Relaxed structures from a DFT study of a Si dangling bond (backed by three Si, a centre of the Pb family) near the interface of SiO2 on Si(001) (model 2)

They can include metastable forms and reference structures, such as a clean host or a free molecule. Learned potentials proposed many of the starting structures, and made any amorphous part.

A periodic cell (H5O84Si167, charge -1), relaxed in r2SCAN:
256
Lattice="12.1738 0 0 0 12.1738 0 0.0833 -0.0539 29.9199" pbc="T T T"
H 12.121 8.182 0.051
Si 9.067 6.952 0.201
Si 7.025 10.749 0.541
Si 4.108 5.251 0.664
O 7.85 7.935 0.658
Si 0.932 0.411 0.817
O 8.605 5.575 0.918
H 3.524 1.235 1.117
Si 10.058 3.012 1.089
O 3.866 6.803 1.054
Si 11.162 7.758 1.087
O 2.043 11.425 1.139
Si 4.909 1.762 1.219
Si 0.022 4.1 1.217
Si 10.908 11.646 1.259
Si 7.315 8.842 1.94
O 2.987 9.104 1.879
Si 6.144 0.056 2.213
Si 8.733 4.596 2.229
Si 1.132 2.338 2.297
Si 4.736 3.762 2.368
Si 3.54 7.654 2.412
Si 9.919 1.154 2.48
Si 12.053 6.072 2.46
Si 10.992 9.657 2.463
Si 2.512 10.567 2.453
Si 6.738 4.277 3.533
Si 5.586 8.003 3.506
Si 7.928 0.666 3.635
Si 9.03 9.191 3.62
Si 4.35 11.5 3.616
Si 2.956 3.01 3.68
Si 1.795 6.681 3.702
Si 10.272 5.464 3.818
Si 0.635 10.226 3.826
Si 11.645 1.817 3.875
Si 6.128 6.13 4.897
Si 3.676 1.168 4.977
Si 7.307 2.483 4.991
Si 9.638 7.354 5.045
Si 4.938 9.718 5.017
Si 8.491 10.998 5.017
Si 2.389 4.844 5.05
Si 0.048 12.11 5.129
Si 10.97 3.661 5.158
Si 1.221 8.434 5.168
Si 4.288 5.485 6.309
Si 1.893 0.567 6.42
Si 5.486 1.835 6.353
Si 9.111 3.039 6.428
Si 7.855 6.707 6.405
Si 11.5 7.892 6.435
Si 3.102 9.098 6.405
Si 6.704 10.366 6.405
Si 10.335 11.543 6.405
Si 0.616 4.275 6.487
Si 6.095 0.016 7.742
Si 4.879 3.665 7.718
Si 3.679 7.277 7.75
Si 9.74 1.197 7.764
Si 1.25 2.404 7.775
Si 8.5 4.878 7.768
Si 12.142 6.094 7.821
Si 7.28 8.537 7.767
Si 10.937 9.732 7.786
Si 2.483 10.924 7.778
Si 7.922 0.588 9.113
Si 11.585 1.782 9.124
Si 3.067 3.042 9.121
Si 6.684 4.256 9.126
Si 1.833 6.72 9.127
Si 5.467 7.926 9.133
Si 9.106 9.124 9.13
Si 0.621 10.337 9.12
Si 4.291 11.577 9.126
Si 10.319 5.466 9.161
Si 3.667 1.208 10.501
Si 7.287 2.396 10.464
Si 10.946 3.604 10.47
Si 2.442 4.878 10.463
Si 6.101 6.109 10.476
Si 9.728 7.323 10.499
Si 1.227 8.541 10.515
Si 4.869 9.762 10.498
Si 8.524 10.95 10.498
Si 12.198 12.138 10.518
Si 9.113 2.964 11.812
Si 0.604 4.249 11.8
Si 4.279 5.491 11.815
Si 1.859 0.573 11.888
Si 5.49 1.796 11.869
Si 7.911 6.733 11.858
Si 11.546 7.949 11.865
Si 3.043 9.196 11.878
Si 6.691 10.379 11.852
Si 10.363 11.507 11.873
Si 8.501 4.825 13.098
Si 12.124 6.075 13.136
Si 3.685 7.339 13.146
Si 9.717 1.144 13.205
Si 1.25 2.446 13.159
Si 4.903 3.663 13.167
Si 7.35 8.606 13.223
Si 10.993 9.737 13.336
Si 6.025 12.134 13.279
Si 2.432 10.953 13.368
Si 1.801 6.738 14.39
Si 11.6 1.779 14.464
Si 3.101 3.026 14.509
Si 6.74 4.26 14.53
Si 10.275 5.419 14.471
Si 5.515 7.965 14.516
Si 7.879 0.518 14.593
Si 9.14 9.169 14.703
Si 0.597 10.385 14.795
Si 4.255 11.538 14.78
Si 2.535 4.965 15.687
Si 10.982 3.593 15.781
Si 6.348 6.2 15.814
Si 7.39 2.43 15.858
Si 9.403 7.113 15.866
Si 3.583 1.286 16.025
Si 1.158 8.366 15.97
Si 0.066 0.202 16.075
Si 4.851 9.582 16.115
Si 8.51 10.991 16.159
O 7.867 6.655 16.43
Si 0.62 4.457 16.969
Si 4.213 6.026 17.024
Si 11.492 7.287 17.123
Si 10.142 0.279 17.242
Si 5.532 1.974 17.186
Si 9.354 2.595 17.179
Si 3.209 8.222 17.285
Si 1.859 0.745 17.523
Si 6.753 9.959 17.531
O 12.13 5.854 17.579
O 5.334 3.339 18.061
O 5.997 0.849 18.264
Si 1.475 2.909 18.455
O 11.326 8.075 18.532
O 9.131 3.373 18.639
Si 4.255 4.377 18.682
O 2.998 8.515 18.896
O 2.891 3.567 19.008
Si 6.019 11.601 19.011
O 9.876 10.159 19.177
Si 7.269 8.387 19.34
O 8.823 7.836 19.428
Si 10.485 11.645 19.404
O 6.245 7.113 19.491
Si 10.229 8.64 19.547
O 4.544 11.322 19.631
O 0.471 2.908 19.755
O 12.044 11.618 19.893
O 4.863 4.917 20.088
Si 8.908 3.208 20.235
O 7.063 11.697 20.258
O 7.891 1.985 20.506
Si 2.932 8.315 20.5
Si 5.367 6.346 20.637
H 7.044 9.196 20.561
O 9.645 0.069 20.663
O 2.336 0.012 20.819
O 1.432 7.895 20.944
Si 8.116 0.47 21.021
O 10.316 2.89 20.957
O 8.247 4.5 20.971
O 4.061 7.248 20.996
O 10.959 8.659 20.983
Si 3.653 11.248 20.967
Si 11.908 2.739 21.162
O 3.233 9.716 21.23
Si 0.757 12.087 21.172
Si 12.185 7.9 21.717
O 0.167 1.299 21.757
O 11.698 6.364 21.8
O 6.3 5.986 21.927
O 4.557 11.699 22.229
O 0.146 3.839 22.266
Si 7.338 4.786 22.292
O 0.671 10.979 22.328
H 7.924 0.352 22.471
O 6.591 3.41 22.749
Si 12.012 5.264 22.926
O 0.11 8.615 23.182
O 8.244 5.225 23.574
Si 12.224 10.191 23.567
O 4.955 1.571 23.745
O 1.148 5.776 23.707
Si 4.589 0.003 23.761
O 10.711 10.734 23.797
O 10.821 5.266 24.006
Si 6.106 2.635 24.085
O 3.133 11.911 24.422
Si 9.422 4.78 24.598
O 5.699 11.402 24.633
O 9.531 3.166 24.722
O 7.315 1.84 24.836
O 8.198 10.634 24.764
O 0.958 10.466 24.892
O 3.233 5.221 25.014
O 5.61 6.349 24.957
O 6.31 8.88 24.951
Si 9.719 11.088 25.022
O 5.48 3.736 25.08
O 9.655 0.53 25.233
Si 1.647 5.4 25.179
Si 6.719 10.392 25.345
Si 8.821 1.907 25.438
Si 4.741 5.094 25.494
Si 2.383 10.968 25.49
O 0.977 3.973 25.607
Si 6.046 7.6 25.881
O 3.32 9.705 25.879
O 9.204 5.455 26.061
O 1.273 6.618 26.187
O 10.288 10.174 26.229
O 2.916 2.444 26.56
O 7.383 7.249 26.718
O 0.455 1.552 26.813
Si 1.382 2.906 26.764
O 4.857 7.902 26.935
O 2.149 11.743 26.889
O 8.763 2.228 27.02
O 6.671 10.535 26.979
O 4.727 5.154 27.113
H 3.632 2.662 27.167
Si 8.281 6.023 27.264
Si 3.731 8.995 27.283
O 12.013 8.501 27.491
Si 1.088 7.429 27.579
Si 11.121 9.872 27.568
Si 0.901 0.226 27.669
O 7.305 4.814 27.752
O 11.998 11.209 27.846
O 2.422 8.295 27.923
O 5.434 2.916 28.076
O 1.147 3.688 28.144
Si 5.771 4.509 28.148
O 5.504 0.292 28.264
O 4.417 10.051 28.318
Si 5.833 10.865 28.356
O 9.281 0.151 28.494
Si 8.873 1.719 28.534
O 9.154 6.59 28.512
O 0.917 6.276 28.724
O 10.003 9.784 28.764
Si 5.861 1.673 29.042
O 1.268 0.741 29.164
O 7.455 1.819 29.299
Si 1.31 4.787 29.296
O 9.875 2.649 29.396
O 5.492 5.128 29.605
Si 9.391 11.093 29.585
O 2.882 4.726 29.746

A periodic cell (H5O84Si167, net moment 1 μB), relaxed in r2SCAN:
256
Lattice="12.1738 0 0 0 12.1738 0 0.0833 -0.0539 29.9199" pbc="T T T"
H 12.123 8.179 0.056
Si 9.07 6.951 0.209
Si 7.026 10.748 0.53
Si 4.106 5.247 0.67
O 7.852 7.936 0.659
Si 0.935 0.407 0.814
O 8.603 5.578 0.93
H 3.527 1.231 1.116
Si 10.06 3.009 1.09
O 3.858 6.798 1.06
Si 11.165 7.756 1.092
O 2.044 11.421 1.143
Si 4.913 1.76 1.22
Si 0.024 4.098 1.218
Si 10.909 11.642 1.254
Si 7.314 8.844 1.936
O 2.984 9.098 1.887
Si 6.147 0.051 2.209
Si 8.733 4.59 2.232
Si 1.133 2.334 2.295
Si 4.736 3.757 2.372
Si 3.538 7.649 2.417
Si 9.92 1.149 2.479
Si 12.054 6.067 2.464
Si 10.993 9.655 2.464
Si 2.512 10.563 2.455
Si 6.738 4.271 3.535
Si 5.587 7.999 3.505
Si 7.929 0.659 3.634
Si 9.03 9.188 3.619
Si 4.353 11.494 3.615
Si 2.955 3.002 3.68
Si 1.794 6.674 3.707
Si 10.272 5.457 3.822
Si 0.635 10.221 3.829
Si 11.646 1.81 3.873
Si 6.129 6.125 4.897
Si 3.677 1.161 4.976
Si 7.307 2.475 4.99
Si 9.637 7.349 5.045
Si 4.937 9.711 5.017
Si 8.49 10.992 5.018
Si 2.39 4.836 5.053
Si 0.047 12.105 5.13
Si 10.971 3.653 5.158
Si 1.22 8.428 5.17
Si 4.29 5.477 6.31
Si 1.893 0.56 6.419
Si 5.486 1.827 6.351
Si 9.111 3.031 6.427
Si 7.856 6.701 6.406
Si 11.499 7.885 6.435
Si 3.101 9.091 6.406
Si 6.703 10.357 6.406
Si 10.334 11.537 6.405
Si 0.616 4.267 6.487
Si 6.094 0.009 7.742
Si 4.881 3.656 7.718
Si 3.678 7.268 7.749
Si 9.737 1.191 7.764
Si 1.25 2.396 7.773
Si 8.501 4.87 7.767
Si 12.141 6.086 7.82
Si 7.278 8.528 7.771
Si 10.935 9.726 7.784
Si 2.481 10.917 7.777
Si 7.919 0.581 9.115
Si 11.584 1.774 9.121
Si 3.067 3.035 9.118
Si 6.687 4.246 9.127
Si 1.831 6.71 9.125
Si 5.463 7.913 9.136
Si 9.107 9.118 9.13
Si 0.62 10.329 9.118
Si 4.29 11.569 9.124
Si 10.319 5.457 9.159
Si 3.666 1.201 10.497
Si 7.287 2.387 10.471
Si 10.945 3.594 10.47
Si 2.44 4.868 10.463
Si 6.099 6.095 10.479
Si 9.727 7.314 10.494
Si 1.224 8.531 10.51
Si 4.868 9.754 10.494
Si 8.524 10.944 10.496
Si 12.195 12.131 10.515
Si 9.117 2.957 11.818
Si 0.602 4.241 11.799
Si 4.272 5.477 11.82
Si 6.692 10.367 11.847
Si 1.858 0.564 11.88
Si 5.482 1.79 11.872
Si 7.91 6.726 11.854
Si 11.546 7.935 11.86
Si 3.042 9.182 11.871
Si 10.362 11.502 11.876
Si 8.501 4.822 13.095
Si 12.122 6.064 13.136
Si 3.688 7.33 13.143
Si 9.71 1.132 13.218
Si 1.249 2.432 13.156
Si 4.901 3.654 13.183
Si 7.349 8.597 13.22
Si 10.981 9.721 13.328
Si 6.029 12.125 13.27
Si 2.43 10.942 13.353
Si 1.803 6.728 14.382
Si 11.597 1.788 14.468
Si 3.082 3.026 14.519
Si 6.741 4.264 14.53
Si 10.27 5.42 14.472
Si 5.518 7.953 14.513
Si 7.866 0.514 14.602
Si 9.133 9.162 14.702
Si 0.602 10.345 14.771
Si 4.264 11.493 14.76
Si 2.542 4.973 15.701
Si 10.968 3.596 15.791
Si 6.353 6.197 15.819
Si 7.394 2.442 15.854
Si 9.4 7.112 15.87
Si 12.148 0.131 16.044
Si 3.663 1.262 15.991
Si 1.163 8.346 15.968
Si 4.861 9.56 16.119
Si 8.484 10.977 16.157
O 7.867 6.652 16.439
Si 0.601 4.498 16.959
Si 4.225 6.024 17.035
Si 11.483 7.307 17.12
Si 5.568 1.979 17.208
Si 9.343 2.597 17.193
Si 10.09 0.266 17.259
Si 1.763 0.98 17.334
Si 3.212 8.215 17.29
Si 6.751 9.944 17.546
O 12.113 5.873 17.6
O 5.306 3.316 18.099
O 6.058 0.84 18.25
Si 1.446 3.022 18.523
O 11.334 8.13 18.507
O 9.12 3.365 18.652
Si 4.264 4.395 18.709
O 3 8.523 18.895
O 2.88 3.61 19.049
Si 6.025 11.598 19.017
O 9.841 10.155 19.212
Si 7.289 8.371 19.345
O 8.839 7.809 19.407
Si 10.451 11.642 19.418
O 6.251 7.111 19.494
Si 10.23 8.636 19.55
O 4.519 11.373 19.588
O 0.451 2.946 19.799
O 12.024 11.638 19.86
O 4.872 4.929 20.109
Si 8.885 3.206 20.251
O 7.043 11.689 20.281
O 7.865 1.983 20.512
Si 2.94 8.33 20.503
H 7.086 9.186 20.565
O 2.301 0.012 20.733
O 9.625 0.079 20.674
Si 5.377 6.361 20.658
O 1.441 7.912 20.944
Si 3.639 11.279 20.938
Si 8.093 0.473 21.042
O 10.293 2.877 20.971
O 8.234 4.505 20.976
O 4.07 7.266 20.998
O 10.966 8.639 20.979
Si 11.877 2.74 21.207
O 3.251 9.741 21.209
Si 0.737 12.081 21.154
Si 12.195 7.894 21.723
O 0.153 1.288 21.753
O 11.726 6.351 21.799
O 6.31 6.005 21.943
O 4.522 11.767 22.192
O 0.113 3.824 22.315
Si 7.34 4.797 22.311
O 0.674 10.963 22.294
H 7.907 0.359 22.49
O 6.589 3.425 22.761
Si 12.016 5.272 22.953
O 0.112 8.616 23.181
O 8.257 5.235 23.579
Si 12.229 10.195 23.558
Si 4.59 0.017 23.745
O 1.165 5.774 23.711
O 4.966 1.581 23.756
O 10.72 10.747 23.78
O 10.824 5.305 24.027
Si 6.117 2.643 24.102
O 3.141 11.916 24.413
Si 9.43 4.792 24.613
O 5.71 11.382 24.569
O 9.548 3.176 24.718
O 7.334 1.844 24.831
O 8.209 10.647 24.755
O 6.334 8.875 24.943
O 0.969 10.48 24.871
O 3.248 5.218 25.016
O 5.624 6.347 24.962
Si 9.731 11.096 25.014
O 5.498 3.739 25.104
O 9.674 0.538 25.224
Si 1.663 5.398 25.186
Si 6.726 10.395 25.322
Si 8.841 1.914 25.436
Si 4.753 5.097 25.508
Si 2.391 10.974 25.483
O 0.986 3.972 25.605
Si 6.059 7.603 25.881
O 3.324 9.708 25.868
O 9.203 5.454 26.076
O 1.284 6.617 26.19
O 10.307 10.177 26.213
O 2.923 2.45 26.563
O 7.389 7.253 26.73
O 0.459 1.552 26.813
Si 1.386 2.907 26.767
O 4.864 7.912 26.926
O 2.154 11.747 26.881
O 8.78 2.234 27.017
O 6.658 10.558 26.953
O 4.732 5.167 27.125
H 3.634 2.653 27.181
Si 8.283 6.026 27.278
Si 3.735 9 27.275
O 12.019 8.5 27.487
Si 1.095 7.43 27.58
Si 11.128 9.872 27.561
Si 0.906 0.226 27.666
O 7.308 4.817 27.767
O 12.005 11.208 27.843
O 2.428 8.3 27.917
O 5.432 2.923 28.084
O 1.144 3.691 28.144
Si 5.774 4.515 28.159
O 5.5 0.301 28.261
O 4.417 10.059 28.308
Si 5.831 10.874 28.341
O 9.286 0.152 28.489
Si 8.88 1.721 28.53
O 9.162 6.589 28.522
O 0.926 6.28 28.728
O 10.004 9.784 28.752
Si 5.864 1.677 29.042
O 1.276 0.737 29.163
O 7.459 1.819 29.291
Si 1.313 4.788 29.296
O 9.88 2.647 29.399
O 5.495 5.129 29.619
Si 9.394 11.091 29.576
O 2.884 4.718 29.75

A periodic cell (H5O84Si167, charge +1), relaxed in r2SCAN:
256
Lattice="12.1738 0 0 0 12.1738 0 0.0833 -0.0539 29.9199" pbc="T T T"
H 12.127 8.177 0.061
Si 9.07 6.948 0.209
Si 7.026 10.746 0.523
Si 4.106 5.245 0.667
O 7.853 7.933 0.66
Si 0.933 0.404 0.815
O 8.602 5.577 0.935
H 3.526 1.228 1.119
Si 10.062 3.006 1.092
O 3.856 6.794 1.063
Si 11.165 7.752 1.092
O 2.041 11.419 1.148
Si 4.911 1.756 1.218
Si 0.026 4.096 1.216
Si 10.907 11.639 1.254
Si 7.313 8.843 1.932
O 2.979 9.094 1.894
Si 6.146 0.046 2.206
Si 8.732 4.586 2.232
Si 1.13 2.331 2.296
Si 4.734 3.754 2.37
Si 3.535 7.644 2.418
Si 9.918 1.144 2.481
Si 12.052 6.063 2.465
Si 10.991 9.652 2.465
Si 2.509 10.56 2.458
Si 6.736 4.265 3.534
Si 5.586 7.995 3.506
Si 7.925 0.652 3.634
Si 9.027 9.182 3.619
Si 4.354 11.49 3.614
Si 2.954 2.998 3.679
Si 1.792 6.668 3.708
Si 10.271 5.451 3.823
Si 0.63 10.217 3.832
Si 11.644 1.805 3.874
Si 6.126 6.119 4.896
Si 3.675 1.156 4.975
Si 7.304 2.469 4.99
Si 9.635 7.343 5.044
Si 4.935 9.705 5.017
Si 8.486 10.983 5.02
Si 2.389 4.828 5.052
Si 0.043 12.1 5.131
Si 10.968 3.647 5.159
Si 1.217 8.422 5.17
Si 4.289 5.469 6.31
Si 1.891 0.554 6.418
Si 5.484 1.819 6.351
Si 9.107 3.024 6.427
Si 7.852 6.694 6.407
Si 11.496 7.878 6.434
Si 3.099 9.084 6.406
Si 6.698 10.347 6.411
Si 10.329 11.532 6.406
Si 0.614 4.26 6.487
Si 6.092 0.002 7.742
Si 4.88 3.648 7.719
Si 3.675 7.258 7.747
Si 9.732 1.185 7.767
Si 1.248 2.388 7.772
Si 8.497 4.863 7.768
Si 12.138 6.077 7.819
Si 7.274 8.515 7.777
Si 10.932 9.718 7.782
Si 2.479 10.911 7.776
Si 7.914 0.575 9.12
Si 11.582 1.767 9.119
Si 3.065 3.026 9.117
Si 6.685 4.237 9.132
Si 1.828 6.7 9.124
Si 5.454 7.898 9.142
Si 9.105 9.111 9.13
Si 0.616 10.322 9.115
Si 4.288 11.56 9.124
Si 10.315 5.45 9.159
Si 3.666 1.194 10.495
Si 7.286 2.38 10.48
Si 10.943 3.584 10.469
Si 2.438 4.857 10.464
Si 6.092 6.078 10.49
Si 9.723 7.305 10.493
Si 1.221 8.523 10.505
Si 4.868 9.744 10.493
Si 8.522 10.937 10.497
Si 12.19 12.123 10.513
Si 9.121 2.952 11.827
Si 0.596 4.238 11.797
Si 4.256 5.462 11.838
Si 6.693 10.354 11.846
Si 1.858 0.551 11.874
Si 5.474 1.78 11.881
Si 7.905 6.722 11.855
Si 11.543 7.927 11.854
Si 3.039 9.17 11.863
Si 10.362 11.494 11.878
Si 1.244 2.417 13.149
Si 8.495 4.819 13.093
Si 12.119 6.059 13.136
Si 3.689 7.326 13.148
Si 9.701 1.114 13.231
Si 4.903 3.638 13.208
Si 7.35 8.59 13.225
Si 10.974 9.707 13.325
Si 2.429 10.929 13.344
Si 6.033 12.113 13.266
Si 1.794 6.741 14.38
Si 11.596 1.802 14.469
Si 3.043 3.029 14.54
Si 6.742 4.266 14.541
Si 10.26 5.432 14.466
Si 5.519 7.949 14.517
Si 7.856 0.505 14.614
Si 9.133 9.159 14.71
Si 4.27 11.46 14.742
Si 0.605 10.321 14.756
Si 2.561 4.999 15.702
Si 10.953 3.607 15.781
Si 6.358 6.199 15.827
Si 7.399 2.444 15.855
Si 9.399 7.112 15.882
Si 12.119 0.087 16.04
Si 3.703 1.224 15.988
Si 1.159 8.34 15.985
Si 4.872 9.553 16.128
Si 8.478 10.971 16.165
O 7.868 6.65 16.45
Si 0.599 4.519 16.912
Si 4.237 6.034 17.048
Si 11.475 7.301 17.139
Si 1.73 1.073 17.209
Si 5.589 1.984 17.228
Si 9.341 2.605 17.2
Si 10.074 0.271 17.27
Si 3.213 8.222 17.3
O 12.114 5.861 17.604
Si 6.757 9.938 17.56
O 5.289 3.309 18.115
O 6.082 0.836 18.25
Si 1.444 3.051 18.518
O 11.33 8.106 18.533
O 9.12 3.375 18.651
Si 4.264 4.406 18.721
O 3.003 8.529 18.9
O 2.868 3.628 19.05
Si 6.034 11.596 19.027
O 9.852 10.153 19.193
O 8.836 7.815 19.432
Si 7.285 8.367 19.366
Si 10.452 11.638 19.424
O 6.246 7.108 19.501
Si 10.23 8.638 19.569
O 4.519 11.386 19.576
O 0.412 2.967 19.75
O 12.03 11.648 19.844
O 4.862 4.935 20.122
Si 8.879 3.212 20.254
O 7.047 11.686 20.292
O 7.869 1.978 20.499
Si 2.94 8.339 20.513
H 7.069 9.187 20.58
O 2.299 0.016 20.685
O 9.627 0.072 20.678
Si 5.375 6.366 20.675
O 1.44 7.928 20.943
Si 3.641 11.293 20.931
O 10.288 2.881 20.968
O 8.225 4.508 20.973
O 4.069 7.274 21.005
O 10.97 8.67 20.992
Si 8.097 0.475 21.051
Si 0.743 12.092 21.142
Si 11.874 2.761 21.189
O 3.257 9.755 21.205
O 0.175 1.314 21.718
Si 12.199 7.916 21.735
O 11.721 6.377 21.807
O 6.31 6.008 21.951
O 4.511 11.795 22.182
O 0.13 3.854 22.273
Si 7.343 4.8 22.321
O 0.682 10.989 22.293
H 7.914 0.372 22.499
O 6.596 3.426 22.765
Si 12.023 5.286 22.949
O 0.128 8.642 23.186
O 8.268 5.242 23.578
Si 12.236 10.222 23.563
Si 4.593 0.027 23.743
O 1.172 5.781 23.707
O 4.969 1.589 23.756
O 10.726 10.768 23.775
O 10.832 5.292 24.021
Si 6.122 2.647 24.11
O 3.148 11.924 24.413
O 5.718 11.38 24.545
Si 9.437 4.792 24.616
O 9.547 3.176 24.718
O 8.216 10.651 24.748
O 7.336 1.842 24.834
O 6.341 8.876 24.935
O 0.974 10.506 24.873
O 3.254 5.221 25.012
O 5.631 6.349 24.961
Si 9.736 11.102 25.015
O 5.506 3.745 25.108
O 9.678 0.543 25.232
Si 1.668 5.399 25.185
Si 6.731 10.398 25.312
Si 8.842 1.916 25.442
Si 4.757 5.103 25.511
Si 2.4 10.986 25.49
O 0.991 3.971 25.596
Si 6.067 7.607 25.878
O 3.326 9.714 25.866
O 9.211 5.458 26.076
O 1.286 6.614 26.189
O 10.316 10.177 26.207
O 2.927 2.459 26.56
O 7.397 7.258 26.726
O 0.463 1.555 26.812
Si 1.389 2.909 26.762
O 4.871 7.917 26.92
O 6.656 10.567 26.941
O 2.164 11.756 26.888
O 8.778 2.239 27.022
O 4.733 5.173 27.127
H 3.635 2.653 27.184
Si 8.287 6.029 27.276
Si 3.739 9.002 27.271
O 12.025 8.501 27.487
Si 1.1 7.431 27.579
Si 11.134 9.873 27.557
Si 0.91 0.23 27.668
O 7.31 4.822 27.764
O 12.011 11.209 27.841
O 2.434 8.299 27.913
O 5.436 2.927 28.085
O 1.141 3.697 28.137
Si 5.776 4.519 28.159
O 5.503 0.304 28.259
O 4.42 10.062 28.305
Si 5.832 10.878 28.332
O 9.285 0.152 28.489
Si 8.88 1.721 28.533
O 9.165 6.588 28.524
O 0.931 6.284 28.73
O 10.008 9.785 28.747
Si 5.867 1.68 29.04
O 1.273 0.74 29.167
O 7.461 1.819 29.297
Si 1.315 4.789 29.292
O 9.882 2.643 29.403
O 5.498 5.13 29.621
Si 9.395 11.089 29.572
O 2.885 4.713 29.75
